Relaxed structures: Fm-3m BaS(100) on Fm-3m LiF(100)

2 cells of BaS(100) on 5 of LiF(100), with [010] along [01-3]; the film is strained by −1.8% and −1.8% in the plane and +0.9% along its normal. The learned potential PET-MAD placed the film on the substrate, for up to three pairs of terminations. DFT then relaxed up to 6 Å on each side of the interface, with the rest of the substrate held and the rest of the film rigid, and the same atoms of each slab alone.

The strained slab of Fm-3m BaS(100) alone (12 Ba and 12 S atoms), relaxed in r2SCAN+rVV10:
24
Lattice="2.8046 5.6093 0 -5.6093 2.8046 0 0 0 30.24" pbc="T T F"
S -0.025 2.852 7.127
Ba -2.831 4.253 7.114
Ba 1.377 5.655 7.111
S -1.427 7.059 7.126
Ba -0.029 2.857 10.281
S -2.834 4.26 10.276
S 1.373 5.663 10.274
Ba -1.431 7.063 10.281
S -0.029 2.857 13.51
Ba -2.834 4.26 13.51
Ba 1.373 5.662 13.51
S -1.431 7.064 13.51
Ba -0.029 2.857 16.733
S -2.834 4.26 16.733
S 1.373 5.662 16.733
Ba -1.431 7.064 16.733
S -0.027 2.859 19.969
Ba -2.83 4.26 19.959
Ba 1.377 5.663 19.959
S -1.429 7.066 19.969
Ba -0.026 2.851 23.129
S -2.83 4.255 23.115
S 1.376 5.657 23.115
Ba -1.429 7.058 23.129
